Relaxed surfaces of Sr4PbAs4 (P-43n)

Miller indices refer to the conventional cell with roughly a = 13.1 Å. A slab's termination, or an adsorbate's site, needn't be the most stable one. Unless it was free, the lattice is the bulk crystal's, which may come from another functional.

A (100) slab with As2Pb8Sr8 beyond the crystal's formula (As90Pb30Sr96, net moment 6.1 μB), relaxed in r2SCAN+rVV10:
216
Lattice="18.5259 0 0 0 18.5259 0 0 0 35.0496" pbc="T T F"
Pb 0.06 9.361 7.244
Pb 9.277 0.054 7.326
Pb 6.872 6.987 7.344
Pb 11.569 11.702 7.325
Pb 2.351 2.3 7.392
Pb 16.104 16.298 7.372
Sr 1.774 14.061 9.116
Sr 7.497 14.32 9.121
As 9.214 2.045 9.174
As 0.277 2.411 9.199
Sr 10.866 4.602 9.166
Sr 16.897 4.792 9.161
As 0 7.301 9.243
As 0.102 11.416 9.196
As 9.413 11.811 9.201
As 9.403 16.629 9.232
As 4.303 2.254 9.294
As 9.017 6.937 9.266
As 13.566 11.486 9.305
As 18.2 16.187 9.3
As 4.911 7.158 9.373
As 4.581 15.986 9.41
As 14.156 16.437 9.381
Sr 6.767 4.294 9.494
Sr 16.084 13.581 9.504
Sr 11.737 14.344 9.538
Sr 2.479 5.12 9.584
Sr 6.558 0.016 9.704
Sr 2.445 9.149 9.735
Sr 11.19 9.284 9.71
Sr 7.218 9.429 9.707
Sr 16.147 9.576 9.68
Sr 2.162 18.171 9.723
Sr 16.492 0.182 9.773
Sr 11.852 18.483 9.847
Pb 13.902 4.172 10.412
Pb 4.671 13.471 10.572
As 11.741 4.458 12.246
As 16.037 4.668 12.23
Sr 9.203 12.017 12.345
As 2.481 13.737 12.334
As 6.808 13.976 12.329
Sr 9.551 2.158 12.374
Sr 18.52 2.676 12.376
Sr 9.3 6.548 12.375
Sr 18.165 7.094 12.382
Sr 0.346 11.476 12.355
Sr 0.025 15.802 12.411
Sr 8.921 16.387 12.426
Sr 4.173 2.356 12.493
Sr 5.084 6.925 12.507
Sr 13.441 11.617 12.466
Sr 14.343 16.157 12.518
As 6.975 4.409 12.597
As 2.264 4.842 12.635
As 16.237 13.659 12.607
As 11.536 14.122 12.623
As 11.514 9.159 12.749
As 6.746 0.059 12.782
As 16.293 0.059 12.809
As 2.466 9.224 12.823
As 7.033 9.348 12.763
As 15.993 9.279 12.754
Sr 4.531 16.219 12.772
As 2.205 18.458 12.774
Sr 13.794 6.882 12.87
As 11.703 18.489 12.885
Sr 13.974 2.178 13.091
Sr 4.708 11.454 13.175
Pb 9.275 9.282 14.217
Pb 16.182 11.523 14.229
Pb 18.523 0 14.278
Pb 6.911 2.294 14.256
Pb 2.326 6.962 14.267
Pb 11.598 16.206 14.296
Sr 16.469 4.52 15.433
Sr 11.324 4.697 15.47
Sr 7.214 13.808 15.463
Sr 2.071 13.975 15.483
As 9.266 7.076 15.741
As 18.39 11.706 15.747
As -0.001 2.19 15.797
As 9.123 2.463 15.761
As 0.104 6.789 15.766
As 9.271 11.441 15.782
As 9.37 16.069 15.786
As -0.001 16.318 15.774
As 4.834 2.271 15.924
As 4.426 6.988 15.916
As 14.104 11.51 15.909
As 13.692 16.228 15.939
Sr 2.39 4.189 16.009
Sr 6.872 5.06 15.993
As 14.019 6.797 15.962
Sr 11.662 13.428 16.008
Sr 16.132 14.293 15.988
As 4.766 16.073 15.961
As 13.79 2.373 16.119
Sr 16.36 8.893 16.144
Sr 11.985 9.207 16.106
Sr 2.739 18.472 16.105
Sr 11.374 0.338 16.183
Sr 6.599 9.248 16.16
Sr 2.121 9.597 16.174
As 4.545 11.624 16.185
Sr 7.094 18.167 16.16
Sr 15.827 18.51 16.163
Pb 13.925 4.633 17.519
Pb 4.653 13.927 17.531
Sr 18.162 2.175 18.907
Sr 9.246 2.665 18.896
As 11.62 4.744 18.862
Sr 18.471 6.525 18.937
Sr 9.594 7.147 18.861
Sr 8.895 11.433 18.898
Sr 18.52 11.961 18.883
As 2.384 14.022 18.926
Sr 9.217 15.803 18.946
Sr 0.344 16.42 18.876
Sr 4.196 6.871 19.048
Sr 14.299 11.637 19.044
Sr 5.066 2.389 19.05
As 2.274 4.433 19.138
As 16.069 4.522 19.091
As 6.991 4.842 19.124
As 11.511 13.672 19.136
As 6.807 13.794 19.093
As 16.229 14.084 19.116
Sr 13.435 16.106 19.061
As 2.479 0.133 19.266
As 6.803 9.15 19.304
As 16.315 9.248 19.258
As 2.187 9.26 19.268
As 11.718 9.387 19.269
As 16.081 18.406 19.295
As 7.072 18.517 19.296
As 11.44 18.502 19.288
Sr 13.807 2.04 19.561
Sr 13.97 7.184 19.592
Sr 4.525 11.325 19.576
Sr 4.701 16.47 19.62
Pb 2.303 2.339 20.785
Pb 6.973 6.925 20.793
Pb 18.514 9.255 20.77
Pb 11.532 11.586 20.804
Pb 16.217 16.171 20.769
Pb 9.272 18.503 20.834
Sr 11.457 4.541 21.871
Sr 2.184 13.803 21.955
As 9.234 6.781 22.229
As 0.056 11.488 22.233
Sr 6.889 13.986 22.183
As 18.5 16.072 22.174
As 9.34 2.222 22.284
As 0.067 2.502 22.266
Sr 16.22 4.721 22.279
As 18.451 7.049 22.278
As 9.288 11.779 22.286
As 9.157 16.267 22.309
As 4.844 6.989 22.415
As 13.657 11.53 22.438
As 14.121 16.231 22.431
As 4.41 2.279 22.454
Sr 6.922 4.171 22.548
Sr 16.15 13.425 22.534
Sr 16.385 0.333 22.625
Sr 2.352 5.082 22.551
Sr 15.8 9.223 22.642
Sr 11.611 14.327 22.582
Sr 12.018 0.045 22.7
As 13.974 2.446 22.715
As 13.736 6.773 22.722
Sr 11.473 8.91 22.697
Sr 2.679 9.265 22.662
Sr 7.091 9.62 22.663
Sr 2.157 18.235 22.684
Sr 6.55 18.486 22.686
As 4.671 11.75 22.814
As 4.461 16.045 22.81
Pb 13.47 4.578 24.478
Pb 4.175 13.881 24.637
Sr 18.484 15.923 25.209
Sr 9.43 2.035 25.342
Sr 0.018 2.695 25.346
Sr 9.148 6.809 25.316
Sr 18.171 7.089 25.326
Sr 0.179 11.284 25.271
Sr 9.284 16.588 25.345
Sr 9.575 11.631 25.364
Sr 5.118 6.778 25.465
Sr 13.578 11.693 25.545
Sr 14.342 16.039 25.513
Sr 4.294 2.49 25.558
As 15.986 4.669 25.638
As 7.156 4.344 25.678
As 16.185 9.577 25.749
As 16.435 13.619 25.671
As 11.484 14.209 25.742
As 6.938 0.239 25.791
As 2.253 4.952 25.754
As 2.411 8.978 25.844
As 7.3 9.255 25.803
As 11.81 18.366 25.847
As 16.63 18.374 25.818
As 2.046 0.042 25.881
Sr 14.319 1.753 25.927
Sr 14.059 7.476 25.936
As 11.415 9.151 25.855
Sr 4.79 10.884 25.882
Sr 4.602 16.915 25.891
Pb 6.989 2.385 27.709
Pb 2.299 6.907 27.655
Pb 16.298 11.671 27.678
Pb 11.703 16.208 27.724
Pb 0.052 18.502 27.727
Pb 9.359 9.197 27.805

A (100) slab with As4Pb6Sr2 beyond the crystal's formula (As68Pb22Sr66), relaxed in r2SCAN+rVV10:
156
Lattice="13.0998 0 0 0 26.1995 0 0 0 32.0056" pbc="T T F"
Sr 3.388 25.092 8.534
As 3.269 1.937 8.719
Pb 5.905 3.282 9.035
Pb 13.021 25.271 9.003
Pb 6.451 9.81 9.141
Pb 0.005 13.095 9.067
Pb 6.612 16.392 9.135
As 1.173 22.603 9.07
Pb 6.569 22.941 9.099
Sr 2 4.357 10.445
As 1.734 1.054 10.526
Sr 11.377 21.897 10.571
Sr 1.824 17.582 10.74
Sr 11.295 8.542 10.786
As 8.142 21.616 10.817
As 7.896 1.951 10.941
As 8.098 8.523 10.886
As 11.641 11.737 10.912
As 1.468 14.511 10.913
As 5.02 17.766 10.908
As 1.634 8.122 11.044
As 5.1 11.253 11.045
As 8.046 15.072 11.03
As 11.513 18.149 11.023
As 5.063 24.273 11.011
As 11.502 5.02 11.095
As 1.808 21.287 11.061
Sr 11.084 1.898 11.247
As 4.969 4.763 11.175
As 11.485 24.927 11.177
Sr 8.152 5.199 11.311
Sr 8.429 11.857 11.27
Sr 4.667 14.369 11.317
Sr 8.35 25.078 11.325
Sr 8.369 18.413 11.429
Sr 4.921 20.907 11.424
Sr 4.836 1.29 11.492
Sr 4.763 7.847 11.52
Sr 1.913 11.232 11.457
Sr 11.231 14.985 11.46
Sr 1.878 24.338 11.728
Pb 0.146 6.478 12.479
Pb 13.032 19.742 12.476
As 1.508 18.146 14.047
Sr 1.321 1.817 14.11
As 11.673 8.199 14.067
Sr 8.524 8.455 14.066
Sr 11.812 11.34 14.089
Sr 1.288 14.895 14.088
Sr 4.651 17.801 14.087
As 11.617 21.341 14.129
Sr 8.486 21.606 14.052
Sr 7.828 2.078 14.155
Sr 4.554 4.75 14.189
As 1.46 4.902 14.22
Sr 5.264 11.222 14.248
Sr 7.839 15.059 14.235
Sr 11.819 24.474 14.156
As 8.365 11.649 14.339
Sr 5.229 24.354 14.329
As 11.317 1.761 14.417
As 8.133 5.14 14.44
As 4.731 14.687 14.38
As 8.306 24.691 14.36
As 4.729 1.596 14.499
As 1.799 11.467 14.542
As 8.13 18.199 14.489
As 4.971 21.245 14.47
Sr 11.274 4.923 14.627
As 4.918 8.159 14.563
As 11.296 14.88 14.554
Sr 11.277 18.01 14.749
As 1.815 24.581 14.686
Sr 1.778 8.27 14.78
Sr 1.812 21.387 14.771
Pb 9.805 0.111 15.859
Pb 6.55 6.626 16.003
Pb 3.267 13.143 16.016
Pb 9.833 13.143 15.99
Pb 6.55 19.735 16.003
Pb 3.294 0.111 16.147
Sr 11.322 8.27 17.226
Sr 11.288 21.387 17.234
Sr 1.823 18.01 17.257
As 11.285 24.581 17.32
Sr 1.826 4.923 17.378
As 8.181 8.159 17.443
As 8.37 1.596 17.507
As 11.301 11.467 17.464
As 1.804 14.88 17.452
As 4.969 18.199 17.517
As 8.129 21.245 17.535
As 1.782 1.761 17.589
As 4.966 5.14 17.565
As 8.369 14.687 17.626
As 4.794 24.691 17.646
As 4.735 11.649 17.667
Sr 7.87 24.354 17.677
Sr 8.546 4.75 17.817
As 11.64 4.902 17.785
Sr 7.835 11.222 17.758
Sr 5.261 15.059 17.77
Sr 1.28 24.474 17.85
Sr 11.779 1.817 17.896
Sr 5.271 2.078 17.85
As 1.427 8.199 17.939
Sr 4.575 8.455 17.94
Sr 1.288 11.34 17.916
Sr 11.812 14.895 17.918
Sr 8.448 17.801 17.919
As 1.482 21.341 17.876
As 11.592 18.146 17.959
Sr 4.614 21.606 17.953
Pb 12.953 6.478 19.526
Pb 0.068 19.742 19.529
Sr 11.222 24.338 20.278
Sr 8.264 1.29 20.514
Sr 8.337 7.847 20.486
Sr 11.187 11.232 20.549
Sr 1.868 14.985 20.546
Sr 4.731 18.413 20.577
Sr 8.179 20.907 20.582
Sr 4.948 5.199 20.694
Sr 4.671 11.857 20.736
Sr 8.433 14.369 20.688
Sr 4.75 25.078 20.681
Sr 2.016 1.898 20.759
As 8.131 4.763 20.831
As 1.615 24.927 20.829
As 1.597 5.02 20.91
As 11.292 21.287 20.945
As 11.466 8.122 20.961
As 8 11.253 20.961
As 5.053 15.072 20.976
As 1.587 18.149 20.983
As 8.037 24.273 20.994
As 5.204 1.951 21.065
As 5.002 8.523 21.119
As 1.459 11.737 21.094
As 11.632 14.511 21.092
As 8.08 17.766 21.098
Sr 1.805 8.542 21.22
As 4.958 21.616 21.189
Sr 11.275 17.582 21.266
Sr 1.723 21.897 21.435
As 11.366 1.054 21.48
Sr 11.1 4.357 21.561
Pb 6.649 9.81 22.865
Pb 13.094 13.095 22.938
Pb 6.488 16.392 22.871
As 11.927 22.603 22.935
Pb 6.531 22.941 22.907
Pb 7.194 3.282 22.971
Pb 0.079 25.271 23.002
As 9.831 1.937 23.286
Sr 9.712 25.092 23.472

A (100) slab with Pb7Sr6 beyond the crystal's formula (As92Pb30Sr98), relaxed in r2SCAN+rVV10:
220
Lattice="18.5259 0 0 0 18.5259 0 0 0 37.5949" pbc="T T F"
Sr 4.868 18.402 8.426
Pb 8.916 0.038 8.595
Pb 2.262 2.222 8.607
Pb 18.485 9.345 8.552
Pb 6.852 6.895 8.654
Pb 11.538 11.568 8.652
Pb 16.043 16.23 8.654
Sr 1.703 14.063 10.333
Sr 7.491 14.27 10.344
Sr 11.025 4.71 10.412
Sr 16.767 4.979 10.374
As 0.104 7.31 10.438
As 0.064 11.352 10.401
As 9.439 11.729 10.435
As 9.289 2.08 10.541
As 0.194 2.431 10.497
As 8.944 6.861 10.534
As 4.552 16.119 10.531
As 18.121 16.148 10.544
As 4.425 2.059 10.55
As 4.906 7.145 10.58
As 13.537 11.491 10.553
As 14.118 16.448 10.587
As 9.342 16.542 10.583
Sr 2.472 4.977 10.677
As 13.831 6.659 10.656
Sr 6.865 4.141 10.816
Sr 16.068 13.445 10.789
Sr 11.699 14.358 10.842
Sr 11.447 8.885 10.941
Sr 15.813 9.222 10.916
Sr 2.494 9.113 11.045
Sr 7.3 9.394 11.029
Sr 2.02 18.264 11.005
Sr 11.633 18.448 10.952
Sr 16.481 0.187 11.057
Sr 6.868 0.006 11.304
Pb 4.632 13.525 11.741
Pb 13.934 4.158 11.837
As 2.455 13.738 13.5
As 6.771 13.95 13.519
Sr 0.01 2.714 13.617
As 11.745 4.441 13.608
As 16.091 4.655 13.567
Sr 18.184 7.087 13.637
Sr 0.302 11.425 13.59
Sr 9.231 11.962 13.591
Sr 9.618 2.168 13.697
Sr 9.308 6.507 13.688
Sr 5.095 6.873 13.745
Sr 18.511 15.796 13.682
Sr 14.32 16.161 13.749
Sr 8.961 16.288 13.721
Sr 4.208 2.341 13.761
As 2.309 4.857 13.802
Sr 13.426 11.587 13.751
As 6.981 4.369 13.895
As 16.22 13.657 13.857
As 11.539 14.093 13.916
Sr 13.802 6.929 14.012
As 11.451 9.165 13.999
As 16.018 9.3 13.997
Sr 4.508 16.225 14.029
As 2.21 18.452 14.043
As 16.276 0.043 14.079
As 2.477 9.237 14.089
As 7.006 9.331 14.054
As 11.755 18.457 14.084
As 6.785 18.483 14.271
Sr 4.706 11.463 14.407
Sr 13.969 2.164 14.46
Pb -0.001 0.016 15.53
Pb 2.349 6.944 15.501
Pb 9.253 9.273 15.511
Pb 16.182 11.526 15.497
Pb 6.944 2.276 15.589
Pb 11.618 16.216 15.573
Sr 16.475 4.534 16.698
Sr 7.206 13.798 16.713
Sr 2.076 13.97 16.73
Sr 11.352 4.718 16.773
As 0.015 2.202 17.039
As 0.12 6.789 17.006
As 9.262 7.069 17.031
As 18.406 11.715 16.99
As 18.522 16.318 17.016
As 9.162 2.466 17.08
As 9.247 11.439 17.063
As 9.399 16.031 17.089
As 4.833 2.28 17.206
As 14.028 6.794 17.199
As 4.428 6.98 17.182
As 14.098 11.498 17.173
As 4.776 16.044 17.196
As 13.699 16.222 17.221
Sr 2.404 4.195 17.272
Sr 6.87 5.058 17.282
Sr 11.648 13.426 17.288
Sr 16.127 14.289 17.251
Sr 16.357 8.882 17.397
Sr 6.58 9.247 17.442
Sr 11.987 9.184 17.375
Sr 2.122 9.582 17.425
As 4.536 11.624 17.411
Sr 2.756 18.464 17.358
Sr 15.837 18.481 17.434
Sr 11.392 0.327 17.483
As 13.815 2.356 17.469
Sr 7.118 18.13 17.476
Pb 13.948 4.668 18.805
Pb 4.66 13.907 18.787
Sr 18.127 2.162 20.13
Sr 18.501 11.937 20.122
As 2.353 14.002 20.129
Sr 0.333 16.405 20.124
Sr 9.275 2.701 20.195
As 11.657 4.776 20.187
Sr 18.489 6.524 20.192
Sr 9.587 7.152 20.159
Sr 8.886 11.436 20.189
Sr 5.075 2.392 20.318
Sr 4.209 6.858 20.319
Sr 14.299 11.636 20.31
Sr 9.205 15.791 20.258
Sr 13.437 16.115 20.343
As 2.287 4.434 20.388
As 16.069 4.537 20.406
As 6.991 4.839 20.413
As 11.506 13.675 20.422
As 6.796 13.786 20.382
As 16.231 14.073 20.377
As 2.484 0.091 20.499
As 2.194 9.24 20.524
As 16.328 9.253 20.53
As 11.734 9.375 20.549
As 11.457 0.007 20.588
As 6.804 9.131 20.6
As 16.05 18.382 20.56
As 7.066 18.52 20.594
Sr 4.533 11.312 20.839
Sr 13.812 2.072 20.853
Sr 13.977 7.194 20.904
Sr 4.718 16.438 20.868
Pb 2.288 2.307 21.992
Pb 0.013 9.253 22.04
Pb 16.235 16.146 22.045
Pb 9.272 0.002 22.109
Pb 6.959 6.904 22.105
Pb 11.542 11.581 22.077
Sr 2.167 13.801 23.131
Sr 11.484 4.556 23.192
As 18.502 2.465 23.329
As 9.254 6.776 23.507
As 18.462 7.05 23.54
As 0.043 11.494 23.498
As 18.474 16.016 23.525
As 9.341 2.259 23.552
Sr 16.245 4.751 23.566
As 9.315 11.754 23.586
Sr 6.932 13.974 23.58
As 9.169 16.322 23.611
As 4.372 2.278 23.7
As 13.662 11.538 23.732
As 14.102 16.22 23.69
Sr 2.345 5.045 23.824
As 4.861 6.95 23.788
Sr 16.159 13.441 23.845
Sr 11.588 14.336 23.847
Sr 16.296 0.296 23.877
Sr 6.876 4.159 23.858
Sr 15.815 9.268 23.912
Sr 7.085 9.605 23.949
Sr 2.168 18.171 23.905
Sr 6.506 18.475 23.924
Sr 11.984 0.023 24
Sr 11.431 8.958 24.012
Sr 2.714 9.249 23.958
As 4.655 11.696 24.008
As 4.442 16.04 23.999
As 13.966 2.492 24.074
As 13.753 6.808 24.102
Pb 4.16 13.844 25.755
Pb 13.544 4.624 25.857
Sr 0.012 2.389 26.296
Sr 9.117 6.761 26.55
Sr 0.196 11.3 26.526
Sr 9.401 1.951 26.574
Sr 18.276 7.235 26.579
Sr 9.229 11.961 26.672
Sr 18.455 16.145 26.65
Sr 8.889 16.327 26.663
Sr 4.146 2.394 26.782
Sr 13.454 11.709 26.804
Sr 14.367 16.077 26.76
Sr 4.978 6.787 26.911
As 6.663 13.942 26.934
As 7.145 4.349 27.018
As 2.066 4.835 27.042
As 16.16 9.659 27.046
As 16.456 13.657 27.008
As 11.498 14.237 27.045
As 16.549 18.437 27.018
As 6.866 0.308 27.072
As 16.134 4.706 27.066
As 2.437 9.064 27.084
As 7.316 9.152 27.149
As 2.087 18.493 27.06
As 11.358 9.19 27.196
Sr 4.983 11.012 27.209
Sr 4.713 16.752 27.191
As 11.739 18.339 27.162
Sr 14.277 1.761 27.253
Sr 14.071 7.554 27.264
Pb 6.899 2.406 28.947
Pb 16.243 11.731 28.939
Pb 11.574 16.239 28.943
Pb 0.045 0.341 29.005
Pb 2.227 7.004 28.982
Pb 9.346 9.295 29.041
Sr 18.416 4.393 29.171

A (100) slab with Pb7Sr6 beyond the crystal's formula (As92Pb30Sr98, net moment 7.8 μB), relaxed in r2SCAN+rVV10:
220
Lattice="18.5259 0 0 0 18.5259 0 0 0 37.5949" pbc="T T F"
Sr 4.839 18.331 8.428
Pb 8.935 0.037 8.608
Pb 2.204 2.188 8.606
Pb 6.873 6.91 8.614
Pb 18.517 9.348 8.553
Pb 16.049 16.258 8.615
Pb 11.537 11.561 8.654
Sr 1.689 14.056 10.329
Sr 11.033 4.716 10.404
Sr 16.766 5.005 10.382
As 0.116 7.324 10.434
As 0.058 11.349 10.384
As 9.445 11.741 10.42
Sr 7.503 14.275 10.354
As 4.418 2.027 10.487
As 9.308 2.082 10.519
As 0.198 2.466 10.506
As 13.529 11.497 10.541
As 4.566 16.135 10.536
As 8.97 6.852 10.579
As 4.894 7.127 10.617
As 18.153 16.15 10.578
As 14.109 16.436 10.639
As 9.35 16.554 10.592
Sr 6.863 4.214 10.749
Sr 2.489 4.995 10.701
As 13.849 6.68 10.667
Sr 16.04 13.546 10.733
Sr 15.813 9.258 10.926
Sr 11.718 14.369 10.865
Sr 16.468 0.139 10.994
Sr 11.434 8.87 10.963
Sr 7.283 9.344 10.968
Sr 11.675 18.439 10.993
Sr 2.533 9.109 11.063
Sr 1.993 18.262 11.05
Sr 6.889 0.058 11.312
Pb 4.633 13.517 11.728
Pb 13.94 4.171 11.837
As 2.467 13.726 13.491
As 6.766 13.946 13.509
Sr 18.512 2.708 13.624
As 11.756 4.437 13.611
As 16.093 4.667 13.573
Sr 18.187 7.095 13.646
Sr 0.288 11.43 13.575
Sr 9.217 11.945 13.579
Sr 9.618 2.181 13.691
Sr 4.208 2.345 13.745
Sr 9.306 6.5 13.678
Sr 5.106 6.872 13.735
Sr 13.426 11.605 13.745
Sr 18.507 15.788 13.672
Sr 8.956 16.291 13.731
As 2.291 4.848 13.821
As 16.213 13.649 13.842
Sr 14.324 16.174 13.75
As 6.977 4.349 13.867
As 11.513 14.088 13.935
Sr 13.806 6.935 14.019
As 11.465 9.174 14.016
As 7.017 9.333 14.029
As 16.021 9.307 14.003
Sr 4.514 16.22 14.032
As 16.292 0.053 14.053
As 2.459 9.239 14.106
As 2.23 18.452 14.07
As 11.742 18.465 14.115
As 6.78 18.482 14.274
Sr 4.711 11.452 14.405
Sr 13.976 2.164 14.455
Pb 18.524 0.009 15.527
Pb 2.358 6.942 15.505
Pb 9.251 9.267 15.504
Pb 16.178 11.534 15.496
Pb 6.938 2.278 15.581
Pb 11.617 16.214 15.581
Sr 16.476 4.538 16.703
Sr 7.209 13.793 16.714
Sr 2.076 13.971 16.728
Sr 11.352 4.721 16.771
As 0.007 2.195 17.041
As 0.126 6.795 17.005
As 9.259 7.067 17.03
As 18.399 11.722 16.989
As 18.521 16.316 17.016
As 9.15 2.473 17.077
As 9.239 11.428 17.067
As 9.397 16.034 17.092
As 4.833 2.282 17.204
As 14.028 6.798 17.208
As 4.43 6.979 17.183
As 14.099 11.502 17.174
As 4.776 16.042 17.197
As 13.698 16.225 17.222
Sr 2.396 4.187 17.27
Sr 6.871 5.055 17.282
Sr 11.637 13.419 17.286
Sr 16.124 14.293 17.252
Sr 16.357 8.889 17.399
Sr 6.584 9.247 17.439
Sr 11.984 9.189 17.372
Sr 2.115 9.586 17.424
As 4.536 11.623 17.408
Sr 2.756 18.465 17.36
Sr 15.838 18.487 17.428
Sr 11.385 0.335 17.48
As 13.812 2.36 17.466
Sr 7.115 18.135 17.48
Pb 13.946 4.667 18.807
Pb 4.66 13.904 18.786
Sr 18.13 2.162 20.129
Sr 18.502 11.937 20.126
As 2.355 14.002 20.128
Sr 0.337 16.409 20.125
Sr 9.273 2.695 20.199
As 11.655 4.774 20.187
Sr 18.489 6.525 20.194
Sr 9.589 7.156 20.157
Sr 8.889 11.432 20.19
Sr 5.069 2.39 20.317
Sr 4.2 6.864 20.322
Sr 14.298 11.639 20.31
Sr 9.205 15.792 20.261
Sr 13.424 16.126 20.343
As 2.288 4.431 20.39
As 16.067 4.536 20.405
As 6.988 4.835 20.412
As 11.507 13.672 20.421
As 6.798 13.783 20.377
As 16.23 14.074 20.375
As 2.488 0.099 20.506
As 2.185 9.247 20.521
As 16.324 9.255 20.529
As 11.444 0.016 20.584
As 6.806 9.122 20.599
As 11.737 9.381 20.553
As 16.05 18.382 20.553
As 7.061 18.522 20.596
Sr 4.536 11.308 20.835
Sr 13.807 2.068 20.852
Sr 13.977 7.194 20.906
Sr 4.719 16.435 20.871
Pb 2.288 2.312 22.001
Pb 0.005 9.255 22.043
Pb 16.228 16.147 22.034
Pb 9.264 0.003 22.117
Pb 6.955 6.894 22.1
Pb 11.547 11.584 22.08
Sr 2.166 13.792 23.134
Sr 11.472 4.55 23.192
As 18.499 2.468 23.327
As 9.254 6.792 23.489
As 18.46 7.03 23.512
As 0.05 11.479 23.524
As 18.479 16.028 23.491
As 9.342 2.247 23.576
Sr 16.238 4.744 23.563
As 9.319 11.75 23.582
Sr 6.936 13.968 23.575
As 9.174 16.307 23.595
As 4.35 2.281 23.728
As 13.652 11.545 23.748
As 14.095 16.244 23.67
Sr 2.347 5.044 23.84
As 4.85 6.966 23.769
Sr 16.169 13.438 23.843
Sr 16.297 0.299 23.867
Sr 6.873 4.147 23.867
Sr 15.806 9.271 23.923
Sr 7.091 9.599 23.941
Sr 11.603 14.335 23.854
Sr 2.178 18.168 23.911
Sr 6.496 18.475 23.934
Sr 11.965 0.037 24.011
Sr 11.434 8.97 24.028
Sr 2.706 9.27 23.951
As 4.664 11.692 24.003
As 4.436 16.026 23.996
As 13.961 2.495 24.084
As 13.739 6.795 24.109
Pb 4.17 13.835 25.755
Pb 13.533 4.622 25.869
Sr 0.063 2.366 26.289
Sr 9.112 6.72 26.532
Sr 18.272 7.259 26.535
Sr 9.348 1.966 26.634
Sr 0.147 11.312 26.589
Sr 18.444 16.101 26.608
Sr 8.871 16.339 26.641
Sr 9.262 11.958 26.666
Sr 14.375 16.055 26.736
Sr 4.216 2.393 26.849
Sr 4.996 6.766 26.888
Sr 13.552 11.734 26.861
As 6.681 13.923 26.924
As 6.855 0.28 27.027
As 7.127 4.359 26.981
As 16.159 9.625 27.013
As 16.442 13.664 26.955
As 16.559 18.426 27.007
As 16.148 4.69 27.059
As 2.032 4.84 27.105
As 2.47 9.059 27.075
As 11.502 14.243 27.057
As 2.087 18.472 27.082
Sr 14.281 1.748 27.241
As 7.328 9.137 27.152
As 11.354 9.194 27.214
Sr 5.007 11.011 27.201
Sr 4.717 16.741 27.199
As 11.749 18.333 27.175
Sr 14.064 7.566 27.269
Pb 11.565 16.241 28.941
Pb 0.041 0.319 28.992
Pb 6.911 2.383 28.987
Pb 2.194 7.059 28.982
Pb 9.347 9.26 29.041
Pb 16.27 11.724 28.977
Sr 18.341 4.424 29.169
